Relaxed structures: P-31c Ti6O(10-11) on Cmcm ScSi(111)

2 cells of Ti6O(10-11) on 4 of ScSi(111), with [1-210] along [01-1]; the film is strained by +3.5% and +0.9% in the plane and −1.9% along its normal. The learned potential PET-MAD placed the film on the substrate, for up to three pairs of terminations. DFT then relaxed up to 6 Å on each side of the interface, with the rest of the substrate held and the rest of the film rigid, and the same atoms of each slab alone.

The strained slab of P-31c Ti6O(10-11) alone (12 O and 72 Ti atoms), relaxed in r2SCAN+rVV10:
84
Lattice="9.1676 -5.2041 0 2.9814 10.4082 0 0 0 24" pbc="T T F"
Ti 7.755 7.269 6.53
Ti 3.171 9.873 6.53
Ti 6.851 -1.041 6.723
Ti 2.268 1.561 6.723
Ti 7.451 1.758 7.181
Ti 2.867 4.359 7.181
Ti 9.742 3.902 7.292
Ti 5.158 6.504 7.292
Ti 7.267 -3.806 7.614
Ti 2.684 -1.203 7.614
Ti 9.624 -1.903 7.937
Ti 5.041 0.7 7.938
Ti 10.024 1.01 8.166
Ti 5.44 3.613 8.165
O 7.527 -1.909 8.395
O 2.944 0.694 8.396
Ti 7.759 5.525 8.552
Ti 3.176 8.128 8.552
Ti 5.461 -2.021 8.928
Ti 0.878 0.581 8.928
O 10.309 2.9 8.988
O 5.725 5.502 8.988
Ti 7.727 -0.02 9.229
Ti 3.143 2.582 9.23
Ti 8.274 2.837 9.519
Ti 3.69 5.44 9.519
Ti 10.512 4.83 9.805
Ti 5.928 7.432 9.805
Ti 7.95 -2.753 10.233
Ti 3.366 -0.151 10.233
Ti 10.366 -0.764 10.401
Ti 5.782 1.838 10.401
Ti 10.687 2.059 10.868
Ti 6.102 4.661 10.869
Ti 8.495 6.645 11.097
Ti 3.911 9.247 11.097
Ti 5.925 -0.929 11.514
Ti 1.341 1.673 11.514
Ti 8.209 1.086 11.784
Ti 3.625 3.688 11.784
Ti 8.768 3.884 12.141
Ti 4.184 6.486 12.141
O 6.148 0.99 12.287
O 1.564 3.592 12.287
Ti 8.023 -4.503 12.43
Ti 3.439 -1.901 12.43
Ti 8.672 -1.694 12.76
Ti 4.089 0.909 12.76
O 8.934 5.809 12.922
O 4.35 8.411 12.922
Ti 6.334 2.899 13.117
Ti 1.75 5.501 13.117
Ti 11.462 3.118 13.447
Ti 6.878 5.72 13.447
Ti 6.161 -2.695 13.733
Ti 1.577 -0.093 13.733
Ti 6.662 0.119 14.09
Ti 2.078 2.721 14.09
Ti 8.958 2.153 14.351
Ti 4.374 4.755 14.351
Ti 9.371 4.986 14.754
Ti 4.788 7.588 14.754
Ti 8.783 -3.419 14.953
Ti 4.199 -0.817 14.953
Ti 9.25 -0.557 15.425
Ti 4.666 2.046 15.425
Ti 6.863 3.963 15.715
Ti 2.279 6.565 15.715
Ti 7.366 6.882 16.024
Ti 2.782 9.484 16.024
Ti 6.657 -1.658 16.299
Ti 2.073 0.944 16.299
O 9.405 1.354 16.26
O 4.821 3.957 16.26
Ti 7.346 1.161 16.499
Ti 2.763 3.764 16.499
O 9.221 -4.231 16.873
O 4.637 -1.629 16.873
Ti 9.43 3.242 16.875
Ti 4.846 5.844 16.875
Ti 10.161 6.128 17.098
Ti 5.577 8.73 17.098
Ti 9.196 -2.349 17.481
Ti 4.612 0.253 17.481

The interface (12 O, 40 Sc, 40 Si and 72 Ti atoms), relaxed in r2SCAN+rVV10:
164
Lattice="9.1676 -5.2041 0 2.9814 10.4082 0 0 0 38.4" pbc="T T F"
Si 4.406 0.492 7.405
Si 9.736 0.492 7.405
Si 5.897 5.696 7.405
Si 11.226 5.696 7.405
Sc 4.231 -2.211 7.71
Sc 9.56 -2.211 7.71
Sc 5.721 2.993 7.71
Sc 11.05 2.993 7.71
Si 6.892 -2.912 8.236
Sc 1.683 -0.116 8.22
Sc 7.012 -0.116 8.22
Si 3.054 2.292 8.236
Si 8.383 2.292 8.236
Sc 3.174 5.088 8.22
Sc 8.503 5.088 8.22
Si 4.545 7.497 8.236
Si 8.276 -2.056 10.075
Si 4.437 3.148 10.075
Si 9.767 3.148 10.075
Si 5.928 8.352 10.075
Sc 4.279 0.393 10.206
Sc 9.608 0.393 10.206
Sc 5.77 5.597 10.206
Sc 11.099 5.597 10.206
Sc 5.531 -2.785 10.774
Sc 1.693 2.419 10.774
Sc 7.022 2.419 10.774
Sc 3.184 7.623 10.774
Si 1.501 -0.338 10.94
Si 6.83 -0.338 10.94
Si 2.992 4.866 10.94
Si 8.321 4.866 10.94
Si 2.976 0.505 12.642
Si 8.305 0.505 12.642
Si 4.466 5.709 12.642
Si 9.795 5.709 12.642
Sc 8.096 -2.251 12.794
Sc 4.258 2.953 12.794
Sc 9.587 2.953 12.794
Sc 5.748 8.157 12.794
Sc 5.544 -0.231 13.371
Sc 1.705 4.973 13.371
Sc 7.034 4.973 13.371
Sc 3.196 10.177 13.371
Si 5.335 -2.987 13.523
Si 1.496 2.217 13.523
Si 6.826 2.217 13.523
Si 2.987 7.421 13.523
Si 6.789 -2.116 15.231
Si 3.01 3.092 15.192
Si 8.336 3.084 15.215
Si 4.477 8.276 15.223
Sc 2.765 0.346 15.373
Sc 8.103 0.333 15.423
Sc 9.574 5.531 15.412
Sc 4.268 5.527 15.462
Sc 9.357 -2.832 15.949
Sc 5.57 2.344 16.029
Sc 7.03 7.541 16.014
Si 5.331 -0.396 16.062
Sc 10.927 2.298 16.078
Si 1.531 4.786 16.104
Si 2.978 10.005 16.082
Si 6.864 4.794 16.171
Si 1.429 0.527 17.791
Sc 2.862 2.879 17.83
Si 6.898 0.461 17.925
Sc 8.161 2.924 17.864
Sc 4.308 8.155 17.906
Sc 6.483 -2.231 17.987
Si 8.366 5.668 18.016
Si 3.138 5.656 18.2
Sc 3.959 -0.128 18.369
Sc 9.552 -0.228 18.5
Sc 10.986 4.954 18.503
Si 8.882 -2.849 18.696
Sc 5.771 4.911 18.704
Si 6.773 7.483 18.934
Si 5.479 2.165 19.047
Si 10.627 2.31 19.294
Ti 1.481 1.619 20.185
Ti 5.992 -0.325 20.29
Ti 8.195 1.526 20.339
Ti 3.418 4.081 20.305
Ti 8.783 4.378 20.544
Ti 4.153 6.882 20.594
Ti 7.824 -3.945 20.85
Ti 3.302 -1.431 20.961
Ti 8.606 -1.259 21.173
Ti 3.934 1.329 21.176
Ti 6.23 3.325 21.396
O 8.867 6.221 21.421
O 4.317 8.761 21.408
Ti 10.798 0.736 21.518
Ti 11.423 3.613 21.609
Ti 6.855 6.146 21.744
O 4.153 3.218 22.014
O 8.767 0.638 22.058
Ti 6.154 -2.31 22.265
Ti 1.541 0.211 22.331
Ti 6.739 0.55 22.625
Ti 2.085 3.108 22.564
Ti 8.962 2.574 22.848
Ti 4.363 5.132 22.781
Ti 9.372 5.353 23.215
Ti 4.741 7.915 23.214
Ti 8.76 -3.08 23.392
Ti 4.217 -0.479 23.397
Ti 9.151 -0.254 23.874
Ti 4.544 2.38 23.863
Ti 6.927 4.371 24.049
Ti 2.329 6.998 24.055
Ti 11.894 4.584 24.497
Ti 7.309 7.188 24.486
Ti 6.62 -1.225 24.818
Ti 2.028 1.394 24.806
Ti 2.591 4.206 25.137
Ti 7.182 1.597 25.163
O 9.139 -3.898 25.282
O 4.556 -1.298 25.278
Ti 9.421 3.617 25.414
Ti 4.837 6.219 25.414
Ti 7.089 -4.001 25.778
Ti 2.506 -1.399 25.778
O 7.363 3.525 25.925
O 2.779 6.127 25.925
Ti 9.319 -1.97 26.065
Ti 4.736 0.632 26.065
Ti 9.893 0.857 26.402
Ti 5.309 3.459 26.402
Ti 7.568 5.441 26.738
Ti 2.984 8.044 26.738
Ti 5.013 -2.126 27.119
Ti 0.429 0.477 27.119
Ti 7.363 -0.15 27.342
Ti 2.78 2.452 27.342
Ti 7.834 2.658 27.753
Ti 3.251 5.26 27.753
Ti 10.15 4.683 27.983
Ti 5.567 7.285 27.983
Ti 7.59 -2.867 28.351
Ti 3.006 -0.265 28.351
Ti 9.864 -0.881 28.624
Ti 5.28 1.721 28.624
Ti 10.487 1.979 29.075
Ti 5.903 4.58 29.075
O 7.798 -0.99 29.176
O 3.214 1.612 29.176
Ti 8.077 6.511 29.348
Ti 3.493 9.113 29.348
Ti 5.689 -1.024 29.64
Ti 1.105 1.579 29.64
O 10.645 3.905 29.898
O 6.061 6.507 29.898
Ti 8.021 0.904 29.962
Ti 3.437 3.506 29.962
Ti 8.597 3.723 30.145
Ti 4.013 6.325 30.145
Ti 10.684 5.823 30.462
Ti 6.1 8.425 30.462
Ti 8.503 -1.822 30.852
Ti 3.919 0.78 30.852
Ti 10.563 0.08 31.049
Ti 5.979 2.681 31.049

The strained slab of P-31c Ti6O(10-11) alone (12 O and 72 Ti atoms), relaxed in r2SCAN+rVV10:
84
Lattice="9.1676 -5.2041 0 2.9814 10.4082 0 0 0 24" pbc="T T F"
Ti 5.916 -0.525 6.602
Ti 1.332 2.077 6.602
Ti 8.004 1.447 6.735
Ti 3.42 4.049 6.735
Ti 8.771 4.245 7.16
Ti 4.187 6.847 7.16
Ti 7.901 -3.972 7.382
Ti 3.317 -1.37 7.382
Ti 8.443 -1.246 7.622
Ti 3.859 1.356 7.622
O 8.825 6.154 7.674
O 4.241 8.756 7.674
Ti 10.829 0.671 7.951
Ti 6.245 3.273 7.951
Ti 11.389 3.559 8.238
Ti 6.806 6.161 8.238
O 8.735 0.633 8.415
O 4.152 3.235 8.415
Ti 6.043 -2.351 8.56
Ti 1.459 0.251 8.561
Ti 6.659 0.539 8.977
Ti 2.075 3.141 8.977
Ti 8.951 2.518 9.244
Ti 4.367 5.12 9.244
Ti 9.407 5.379 9.588
Ti 4.823 7.981 9.588
Ti 8.712 -3.043 9.815
Ti 4.128 -0.441 9.814
Ti 9.122 -0.207 10.272
Ti 4.538 2.395 10.272
Ti 6.958 4.37 10.453
Ti 2.374 6.972 10.453
Ti 11.924 4.597 10.894
Ti 7.341 7.199 10.894
Ti 6.617 -1.214 11.179
Ti 2.034 1.389 11.18
Ti 7.174 1.613 11.544
Ti 2.59 4.215 11.544
O 9.153 -3.887 11.676
O 4.569 -1.285 11.676
Ti 9.43 3.627 11.813
Ti 4.846 6.229 11.813
Ti 7.098 -3.991 12.177
Ti 2.514 -1.389 12.177
O 7.371 3.535 12.324
O 2.787 6.137 12.324
Ti 9.328 -1.96 12.464
Ti 4.744 0.642 12.464
Ti 9.901 0.867 12.801
Ti 5.317 3.469 12.801
Ti 7.576 5.451 13.137
Ti 2.993 8.053 13.137
Ti 5.021 -2.116 13.518
Ti 0.438 0.486 13.518
Ti 7.372 -0.141 13.741
Ti 2.788 2.462 13.741
Ti 7.843 2.668 14.152
Ti 3.259 5.27 14.152
Ti 10.159 4.693 14.382
Ti 5.575 7.295 14.382
Ti 7.598 -2.857 14.75
Ti 3.014 -0.255 14.75
Ti 9.872 -0.871 15.023
Ti 5.288 1.731 15.023
Ti 10.495 1.988 15.474
Ti 5.911 4.59 15.474
O 7.806 -0.98 15.575
O 3.223 1.622 15.575
Ti 8.085 6.521 15.747
Ti 3.501 9.123 15.747
Ti 5.698 -1.014 16.039
Ti 1.114 1.588 16.039
O 10.654 3.914 16.297
O 6.07 6.516 16.297
Ti 8.029 0.914 16.361
Ti 3.446 3.515 16.361
Ti 8.606 3.733 16.544
Ti 4.022 6.335 16.544
Ti 10.692 5.832 16.861
Ti 6.109 8.434 16.861
Ti 8.511 -1.812 17.251
Ti 3.927 0.79 17.251
Ti 10.571 0.089 17.448
Ti 5.988 2.691 17.448

The interface (12 O, 40 Sc, 40 Si and 72 Ti atoms), relaxed in r2SCAN+rVV10:
164
Lattice="9.1676 -5.2041 0 2.9814 10.4082 0 0 0 38.4" pbc="T T F"
Si 4.406 0.492 7.386
Si 9.736 0.492 7.386
Si 5.897 5.696 7.386
Si 11.226 5.696 7.386
Sc 4.231 -2.211 7.692
Sc 9.56 -2.211 7.692
Sc 5.721 2.993 7.692
Sc 11.05 2.993 7.692
Si 6.892 -2.912 8.217
Sc 1.683 -0.116 8.202
Sc 7.012 -0.116 8.202
Si 3.054 2.292 8.217
Si 8.383 2.292 8.217
Sc 3.174 5.088 8.202
Sc 8.503 5.088 8.202
Si 4.545 7.497 8.217
Si 8.276 -2.056 10.057
Si 4.437 3.148 10.057
Si 9.767 3.148 10.057
Si 5.928 8.352 10.057
Sc 4.279 0.393 10.187
Sc 9.608 0.393 10.187
Sc 5.77 5.597 10.187
Sc 11.099 5.597 10.187
Sc 5.531 -2.785 10.755
Sc 1.693 2.419 10.755
Sc 7.022 2.419 10.755
Sc 3.184 7.623 10.755
Si 1.501 -0.338 10.921
Si 6.83 -0.338 10.921
Si 2.992 4.866 10.921
Si 8.321 4.866 10.921
Si 2.976 0.505 12.623
Si 8.305 0.505 12.623
Si 4.466 5.709 12.623
Si 9.795 5.709 12.623
Sc 8.096 -2.251 12.776
Sc 4.258 2.953 12.776
Sc 9.587 2.953 12.776
Sc 5.748 8.157 12.776
Sc 5.544 -0.231 13.352
Sc 1.705 4.973 13.352
Sc 7.034 4.973 13.352
Sc 3.196 10.177 13.352
Si 5.335 -2.987 13.504
Si 1.496 2.217 13.504
Si 6.826 2.217 13.504
Si 2.987 7.421 13.504
Si 6.801 -2.114 15.207
Si 3.009 3.074 15.179
Si 4.457 8.287 15.191
Sc 8.104 0.326 15.342
Si 8.287 3.087 15.268
Sc 2.76 0.316 15.362
Sc 4.248 5.537 15.409
Sc 9.55 5.549 15.415
Sc 9.382 -2.852 15.934
Sc 5.553 2.316 15.972
Sc 10.855 2.351 15.988
Si 1.543 4.815 16.017
Sc 7 7.528 16.02
Si 5.299 -0.439 16.135
Si 6.793 4.77 16.149
Si 2.962 9.996 16.087
Si 6.814 0.447 17.797
Si 1.481 0.497 17.756
Sc 2.739 2.928 17.821
Sc 4.332 8.147 17.848
Sc 6.626 -2.362 17.895
Si 8.235 5.679 17.901
Si 2.933 5.75 17.973
Sc 8.118 2.901 18.142
Sc 9.422 -0.263 18.252
Sc 5.511 4.933 18.61
Sc 10.885 5 18.572
Si 9.247 -2.994 18.739
Sc 4.018 -0.235 18.668
Si 5.457 2.191 18.791
Si 10.784 2.352 18.87
Si 6.695 7.385 19.218
Ti 7.711 -0.219 20.165
Ti 1.378 0.492 20.32
Ti 3.504 2.538 20.37
Ti 8.221 5.352 20.47
Ti 3.703 7.946 20.576
Ti 5.8 -2.178 20.685
O 3.387 0.494 20.717
Ti 1.701 5.764 20.739
O 7.806 -2.065 20.971
Ti 6.207 3.313 20.981
Ti 9.923 -1.998 21.133
Ti 5.415 0.586 21.243
Ti 7.818 -4.058 21.329
O 8.199 3.451 21.307
Ti 3.192 -1.423 21.447
O 3.634 6.102 21.383
Ti 10.239 3.537 21.582
Ti 5.686 6.14 21.682
Ti 8.012 1.559 22.204
Ti 3.384 4.205 22.277
Ti 2.96 1.261 22.662
Ti 7.58 -1.346 22.791
Ti 3.556 9.698 22.756
Ti 8.192 7.005 22.856
Ti 7.792 4.268 23.196
Ti 3.157 6.935 23.173
Ti 9.993 -0.249 23.41
Ti 5.384 2.315 23.422
Ti 9.62 -3.122 23.792
Ti 5.006 -0.555 23.801
Ti 10.277 5.262 24.041
Ti 5.675 7.856 24.069
Ti 9.739 2.487 24.453
Ti 5.165 5.071 24.457
O 4.735 -2.449 24.62
O 0.165 0.161 24.593
Ti 7.484 0.508 24.808
Ti 2.904 3.086 24.818
Ti 2.219 0.238 25.132
Ti 6.785 -2.369 25.187
O 9.527 0.552 25.27
O 4.944 3.154 25.27
Ti 7.57 6.046 25.41
Ti 2.987 8.648 25.41
Ti 7.001 3.254 25.771
Ti 2.417 5.856 25.771
Ti 9.329 -1.366 26.031
Ti 4.745 1.236 26.031
Ti 8.873 -4.209 26.431
Ti 4.289 -1.607 26.431
Ti 9.509 4.225 26.715
Ti 4.926 6.827 26.715
Ti 9.118 1.391 27.137
Ti 4.534 3.993 27.137
Ti 6.738 -0.587 27.332
Ti 2.154 2.015 27.332
Ti 6.298 -3.432 27.745
Ti 1.714 -0.83 27.745
Ti 7.038 4.972 28.053
Ti 2.455 7.574 28.053
Ti 6.495 2.127 28.326
Ti 1.911 4.729 28.326
Ti 8.818 -2.443 28.626
Ti 4.234 0.159 28.626
O 9.085 5.066 28.572
O 4.502 7.668 28.572
Ti 11.146 5.13 28.983
Ti 6.562 7.731 28.983
O 6.287 0.253 29.161
O 1.703 2.855 29.161
Ti 8.866 3.158 29.376
Ti 4.282 5.76 29.376
Ti 8.384 0.265 29.62
Ti 3.8 2.867 29.62
Ti 6.08 -1.66 29.93
Ti 1.496 0.942 29.93
Ti 8.46 6.013 30.267
Ti 3.876 8.615 30.267
Ti 10.857 1.255 30.42
Ti 6.273 3.857 30.42
Ti 10.199 -1.494 30.834
Ti 5.615 1.109 30.834
Ti 8.12 -3.547 31.035
Ti 3.536 -0.945 31.035

The strained slab of P-31c Ti6O(10-11) alone (12 O and 72 Ti atoms), relaxed in r2SCAN+rVV10:
84
Lattice="9.1676 -5.2041 0 2.9814 10.4082 0 0 0 24" pbc="T T F"
Ti 7.955 -0.174 6.579
Ti 3.371 2.429 6.579
Ti 5.96 -2.153 6.888
Ti 1.376 0.449 6.888
O 7.974 -2.126 7.097
O 3.39 0.477 7.097
Ti 8.197 5.36 7.126
Ti 3.613 7.962 7.126
Ti 10.69 0.587 7.42
Ti 6.107 3.189 7.419
Ti 9.998 -2.156 7.677
Ti 5.414 0.447 7.677
O 8.171 3.476 7.71
O 3.587 6.078 7.71
Ti 7.695 -4.005 7.973
Ti 3.112 -1.403 7.972
Ti 10.227 3.477 8.234
Ti 5.643 6.079 8.234
Ti 7.982 1.576 8.607
Ti 3.399 4.178 8.607
Ti 7.55 -1.316 9.049
Ti 2.966 1.286 9.049
Ti 8.125 7.126 9.212
Ti 3.542 9.727 9.212
Ti 7.682 4.286 9.62
Ti 3.098 6.888 9.621
Ti 10.017 -0.334 9.894
Ti 5.433 2.268 9.894
Ti 9.519 -3.16 10.269
Ti 4.936 -0.558 10.269
Ti 10.22 5.226 10.528
Ti 5.636 7.828 10.527
Ti 9.666 2.442 10.922
Ti 5.082 5.044 10.922
O 4.71 -2.474 11.066
O 0.126 0.129 11.066
Ti 7.444 0.438 11.222
Ti 2.86 3.04 11.222
Ti 6.772 -2.39 11.583
Ti 2.188 0.212 11.583
O 9.486 0.523 11.72
O 4.902 3.125 11.72
Ti 7.529 6.017 11.86
Ti 2.945 8.619 11.86
Ti 6.96 3.225 12.221
Ti 2.376 5.827 12.221
Ti 9.287 -1.395 12.481
Ti 4.704 1.206 12.481
Ti 8.831 -4.238 12.882
Ti 4.247 -1.636 12.882
Ti 9.468 4.196 13.165
Ti 4.884 6.798 13.165
Ti 9.077 1.362 13.588
Ti 4.493 3.964 13.588
Ti 6.696 -0.616 13.782
Ti 2.112 1.986 13.782
Ti 6.256 -3.461 14.195
Ti 1.673 -0.859 14.195
Ti 6.997 4.943 14.503
Ti 2.413 7.545 14.503
Ti 6.454 2.098 14.776
Ti 1.87 4.7 14.776
O 9.044 5.037 15.022
O 4.46 7.639 15.022
Ti 8.776 -2.472 15.076
Ti 4.192 0.13 15.076
Ti 11.105 5.101 15.434
Ti 6.521 7.703 15.434
O 6.246 0.224 15.611
O 1.662 2.826 15.611
Ti 8.824 3.129 15.826
Ti 4.24 5.731 15.826
Ti 8.342 0.236 16.07
Ti 3.759 2.838 16.07
Ti 6.039 -1.689 16.38
Ti 1.455 0.913 16.38
Ti 8.419 5.984 16.717
Ti 3.835 8.586 16.717
Ti 10.815 1.226 16.87
Ti 6.231 3.828 16.87
Ti 10.158 -1.522 17.285
Ti 5.574 1.08 17.285
Ti 8.079 -3.576 17.485
Ti 3.495 -0.974 17.485
